Relaxed structures: Cmcm InPO4(001) on Pnma GeSe(100)

4 cells of InPO4(001) on 5 of GeSe(100), with [310] along [02-1]; the film is strained by +3.6% and −1.3% in the plane and −0.8% along its normal. The learned potential PET-MAD placed the film on the substrate, for up to three pairs of terminations. DFT then relaxed up to 6 Å on each side of the interface, with the rest of the substrate held and the rest of the film rigid, and the same atoms of each slab alone.

The interface (50 Ge, 24 In, 96 O, 24 P and 50 Se atoms), relaxed in r2SCAN+rVV10:
244
Lattice="-7.5709 4.5711 0 -3.7854 -9.1422 0 0 0 60.48" pbc="T T F"
Ge -4.737 -6.323 6.928
Ge -8.523 -1.752 6.928
Ge -4.737 -1.752 6.928
Ge -0.952 -1.752 6.928
Ge -4.738 2.819 6.928
Se -10.413 -4.606 7.14
Se -6.628 -4.606 7.14
Se -2.842 -4.606 7.14
Se -6.628 -0.035 7.14
Se -2.842 -0.035 7.14
Se -4.734 -6.88 9.4
Se -8.519 -2.309 9.4
Se -4.734 -2.309 9.4
Se -8.519 2.262 9.4
Se -4.734 2.262 9.4
Ge -10.412 -4.019 9.616
Ge -6.627 -4.019 9.616
Ge -2.841 -4.019 9.616
Ge -6.627 0.552 9.616
Ge -2.841 0.552 9.616
Ge -8.517 -5.103 12.444
Ge -4.732 -5.103 12.444
Ge -8.517 -0.531 12.444
Ge -4.732 -0.531 12.444
Ge -0.946 -0.531 12.444
Se -6.624 -6.805 12.712
Se -2.839 -6.805 12.712
Se -6.624 -2.234 12.712
Se -2.839 -2.234 12.712
Se -6.625 2.337 12.712
Se -8.517 -4.519 14.94
Se -4.732 -4.519 14.94
Se -8.517 0.052 14.94
Se -4.732 0.052 14.94
Se -0.946 0.052 14.94
Ge -6.625 -7.388 15.208
Ge -10.41 -2.817 15.208
Ge -6.624 -2.817 15.208
Ge -2.839 -2.817 15.208
Ge -6.624 1.754 15.208
Ge -4.732 -6.325 17.896
Ge -8.517 -1.754 17.896
Ge -4.732 -1.754 17.896
Ge -0.946 -1.754 17.896
Ge -4.732 2.817 17.896
Se -10.41 -4.623 18.164
Se -6.624 -4.623 18.164
Se -2.839 -4.623 18.164
Se -6.625 -0.052 18.164
Se -2.839 -0.052 18.164
Se -4.732 -6.908 20.392
Se -8.517 -2.337 20.392
Se -4.732 -2.337 20.392
Se -8.517 2.234 20.392
Se -4.732 2.234 20.392
Ge -10.41 -4.04 20.66
Ge -6.624 -4.04 20.66
Ge -2.839 -4.04 20.66
Ge -6.625 0.531 20.66
Ge -2.839 0.531 20.66
Ge -8.517 -5.103 23.348
Ge -4.732 -5.103 23.348
Ge -8.517 -0.531 23.348
Ge -4.732 -0.531 23.348
Ge -0.946 -0.531 23.348
Se -6.624 -6.805 23.616
Se -2.839 -6.805 23.616
Se -6.624 -2.234 23.616
Se -2.839 -2.234 23.616
Se -6.625 2.337 23.616
Se -8.517 -4.519 25.844
Se -4.732 -4.519 25.844
Se -8.517 0.052 25.844
Se -4.732 0.052 25.844
Se -0.946 0.052 25.844
Ge -6.625 -7.388 26.112
Ge -10.41 -2.817 26.112
Ge -6.624 -2.817 26.112
Ge -2.839 -2.817 26.112
Ge -6.624 1.754 26.112
Ge -1.019 -1.456 28.735
Ge -4.867 -6.057 28.9
Se -2.859 0.152 28.93
Ge -8.436 -6.207 29.017
Ge -4.64 -1.682 29.016
Ge -8.519 -1.639 29.046
Se -6.599 -0.002 28.974
Se -10.391 -4.402 29.097
Se -6.711 -4.47 29.238
Se -2.813 -4.401 29.243
Se -4.807 -6.608 31.424
Ge -10.574 -3.606 31.367
Ge -6.546 0.421 31.447
Se -8.406 2.311 31.351
Ge -2.911 -3.619 31.57
Se -8.456 -2.394 31.581
Se -4.697 -2.038 31.568
Se -4.811 2.224 31.562
Ge -2.872 0.519 31.865
In -7.223 3.874 33.402
In -9.278 -0.623 33.453
Ge -6.371 -4.997 33.726
O -2.864 0.809 33.799
O -7.582 0.518 33.94
O -9.296 -4.168 33.994
O -4.839 -4.017 34.071
O -4.464 -8.632 35.013
P -2.124 1.14 35.085
O -6.987 2.624 35.121
O -5.806 -6.42 35.169
O -2.658 -4.261 35.178
O -8.779 -2.003 35.168
P -6.909 1.027 35.227
O -7.24 -4.037 35.324
P -8.746 -3.562 35.266
P -4.052 -3.537 35.328
O -3.864 -2.038 35.31
O -5.451 0.623 35.283
O -2.753 0.63 36.356
O -9.43 -4.011 36.536
O -7.635 0.608 36.489
O -4.664 -4.037 36.62
In -4.473 -0.562 36.733
In -7.375 4.003 36.836
In -9.253 -0.601 36.893
In -6.356 -5.178 36.959
O -6.175 -1.731 37.249
O -3.355 -6.364 37.256
O -8.054 -6.317 37.254
O -1.455 -1.728 37.254
P -6.815 -2.198 38.536
P -2.111 -2.193 38.543
O -8.296 -1.65 38.543
O -3.565 -1.611 38.522
O -4.975 0.789 38.529
P -4.933 2.353 38.538
O -6.399 2.928 38.521
O -4.051 -8.373 38.555
P -3.988 -6.809 38.559
O -5.462 -6.267 38.582
O -6.886 -3.77 38.564
O -2.173 -3.766 38.552
O -8.075 -6.304 39.828
O -3.344 -6.304 39.828
O -6.183 -1.733 39.828
O -1.451 -1.733 39.828
In -6.377 -5.157 40.226
In -9.216 -0.585 40.226
In -4.484 -0.585 40.226
In -7.324 3.986 40.226
O -9.408 -4.015 40.626
O -4.676 -4.015 40.626
O -7.516 0.556 40.626
O -2.784 0.556 40.626
O -4.448 -8.627 41.908
O -5.91 -6.531 41.91
O -7.287 -4.056 41.908
O -2.555 -4.056 41.908
P -8.767 -3.527 41.908
P -4.036 -3.527 41.908
O -8.749 -1.96 41.91
O -4.017 -1.96 41.91
O -5.394 0.515 41.908
P -6.875 1.044 41.908
P -2.143 1.044 41.908
O -6.856 2.611 41.91
O -9.411 -4.01 43.189
O -4.68 -4.01 43.189
O -7.519 0.561 43.189
O -2.787 0.561 43.189
In -6.376 -5.155 43.592
In -9.215 -0.584 43.592
In -4.483 -0.584 43.592
In -7.322 3.987 43.592
O -8.077 -6.299 43.992
O -3.345 -6.299 43.992
O -6.184 -1.728 43.992
O -1.452 -1.728 43.992
O -4.011 -8.349 45.276
P -3.985 -6.783 45.275
O -5.465 -6.252 45.274
O -6.851 -3.778 45.276
O -2.119 -3.778 45.276
P -6.824 -2.212 45.275
P -2.092 -2.212 45.275
O -8.304 -1.681 45.274
O -3.572 -1.681 45.274
O -4.958 0.793 45.276
P -4.931 2.36 45.275
O -6.411 2.89 45.274
O -8.075 -6.304 46.56
O -3.344 -6.304 46.56
O -6.183 -1.733 46.56
O -1.451 -1.733 46.56
In -6.377 -5.157 46.957
In -9.216 -0.585 46.957
In -4.484 -0.585 46.957
In -7.324 3.986 46.957
O -9.408 -4.015 47.358
O -4.676 -4.015 47.358
O -7.516 0.556 47.358
O -2.784 0.556 47.358
O -5.846 -6.561 48.585
O -7.312 -4.086 48.623
P -4.006 -3.569 48.641
P -8.786 -3.51 48.645
O -3.953 -1.989 48.585
O -5.419 0.485 48.623
P -2.113 1.002 48.641
P -6.894 1.061 48.645
O -4.453 -8.712 48.706
O -2.56 -4.141 48.706
O -8.72 -1.954 48.688
O -6.827 2.617 48.688
O -4.744 -3.983 49.899
O -2.851 0.588 49.899
O -9.398 -3.982 49.951
O -7.505 0.59 49.951
In -6.379 -5.21 50.167
In -4.487 -0.639 50.167
In -9.027 -0.624 50.617
In -7.134 3.947 50.617
O -8.046 -6.216 50.946
O -6.153 -1.645 50.946
O -3.226 -6.09 51.054
O -1.333 -1.519 51.054
O -5.56 -6.616 51.55
O -3.667 -2.045 51.55
P -4.067 -6.838 52.049
P -2.174 -2.267 52.049
O -6.59 -3.874 52.09
O -4.697 0.697 52.09
O -3.773 -8.309 52.158
O -1.88 -3.737 52.158
P -6.782 -2.291 52.166
O -8.245 -1.936 52.18
P -4.889 2.28 52.166
O -6.353 2.635 52.18
In -6.158 -5.539 53.258
In -4.265 -0.968 53.258
O -7.952 -6.462 53.513
O -4.203 -6.144 53.486
O -6.06 -1.891 53.513
O -2.31 -1.573 53.486

The strained slab of Cmcm InPO4(001) alone (24 In, 96 O and 24 P atoms), relaxed in r2SCAN+rVV10:
144
Lattice="-7.5709 4.5711 0 -3.7854 -9.1422 0 0 0 33.6" pbc="T T F"
O -3.843 -4.166 6.907
O -9.551 -3.855 6.906
O -1.95 0.405 6.907
O -7.658 0.716 6.906
In -9.456 -0.21 7.106
In -7.563 4.361 7.105
O -6.167 -6.583 8.248
O -7.359 -3.819 8.224
P -8.819 -3.447 8.242
O -4.274 -2.013 8.248
O -5.466 0.752 8.223
P -6.926 1.124 8.243
P -3.973 -3.482 8.348
O -8.989 -1.859 8.295
P -2.081 1.089 8.348
O -7.097 2.712 8.295
O -4.368 -8.283 8.83
O -2.475 -3.712 8.83
O -4.806 -4.234 9.345
O -2.913 0.337 9.345
O -9.445 -4.064 9.478
O -7.553 0.507 9.478
In -6.575 -5.125 9.787
In -4.683 -0.554 9.787
In -9.216 -0.532 10.219
In -7.324 4.039 10.219
O -8.105 -6.337 10.439
O -6.212 -1.766 10.439
O -3.284 -6.33 10.487
O -1.392 -1.759 10.486
P -4.022 -6.741 11.746
O -5.469 -6.17 11.684
O -6.892 -3.79 11.712
P -6.819 -2.234 11.748
P -2.129 -2.17 11.746
O -3.576 -1.599 11.684
O -4.999 0.781 11.712
P -4.926 2.337 11.748
O -4.083 -8.322 11.801
O -2.191 -3.75 11.801
O -8.293 -1.656 11.77
O -6.4 2.915 11.769
O -8.085 -6.3 13.032
O -3.353 -6.3 13.032
O -6.192 -1.728 13.032
O -1.461 -1.728 13.032
In -6.387 -5.152 13.429
In -9.226 -0.581 13.429
In -4.494 -0.581 13.429
In -7.333 3.99 13.429
O -9.418 -4.01 13.829
O -4.686 -4.01 13.829
O -7.525 0.561 13.829
O -2.793 0.561 13.829
O -4.458 -8.622 15.111
O -5.92 -6.526 15.113
O -7.297 -4.051 15.111
O -2.565 -4.051 15.111
P -8.777 -3.522 15.111
P -4.045 -3.522 15.111
O -8.759 -1.955 15.113
O -4.027 -1.955 15.113
O -5.404 0.52 15.111
P -6.884 1.049 15.111
P -2.153 1.049 15.111
O -6.866 2.616 15.113
O -9.421 -4.005 16.392
O -4.689 -4.005 16.392
O -7.528 0.566 16.392
O -2.797 0.566 16.392
In -6.386 -5.151 16.796
In -9.225 -0.58 16.796
In -4.493 -0.58 16.796
In -7.332 3.991 16.796
O -8.086 -6.294 17.195
O -3.355 -6.295 17.195
O -6.194 -1.723 17.195
O -1.462 -1.723 17.195
O -4.021 -8.345 18.479
P -3.995 -6.778 18.479
O -5.474 -6.247 18.477
O -6.86 -3.773 18.479
O -2.128 -3.773 18.479
P -6.834 -2.207 18.479
P -2.102 -2.207 18.479
O -8.313 -1.676 18.477
O -3.582 -1.676 18.477
O -4.968 0.798 18.479
P -4.941 2.364 18.479
O -6.421 2.895 18.477
O -8.085 -6.3 19.763
O -3.353 -6.3 19.763
O -6.192 -1.728 19.763
O -1.461 -1.728 19.763
In -6.387 -5.152 20.16
In -9.226 -0.581 20.16
In -4.494 -0.581 20.16
In -7.333 3.99 20.16
O -9.418 -4.01 20.561
O -4.686 -4.01 20.561
O -7.525 0.561 20.561
O -2.793 0.561 20.561
O -5.855 -6.556 21.788
O -7.322 -4.081 21.826
P -4.015 -3.564 21.844
P -8.796 -3.505 21.848
O -3.962 -1.985 21.788
O -5.429 0.49 21.826
P -2.123 1.007 21.844
P -6.903 1.066 21.848
O -4.463 -8.707 21.909
O -2.57 -4.136 21.909
O -8.729 -1.949 21.891
O -6.836 2.622 21.891
O -4.754 -3.978 23.102
O -2.861 0.593 23.102
O -9.407 -3.977 23.155
O -7.514 0.594 23.155
In -6.389 -5.205 23.37
In -4.497 -0.634 23.37
In -9.037 -0.619 23.82
In -7.144 3.952 23.82
O -8.055 -6.212 24.149
O -6.162 -1.641 24.149
O -3.235 -6.085 24.257
O -1.343 -1.514 24.257
O -5.569 -6.611 24.753
O -3.677 -2.04 24.753
P -4.077 -6.833 25.253
O -6.599 -3.869 25.293
P -2.184 -2.262 25.253
O -4.707 0.702 25.293
O -3.782 -8.304 25.361
O -1.89 -3.733 25.361
P -6.792 -2.287 25.369
O -8.255 -1.931 25.383
P -4.899 2.285 25.369
O -6.362 2.64 25.383
In -6.168 -5.534 26.461
In -4.275 -0.963 26.461
O -7.962 -6.457 26.716
O -4.213 -6.139 26.689
O -6.069 -1.886 26.716
O -2.32 -1.568 26.689
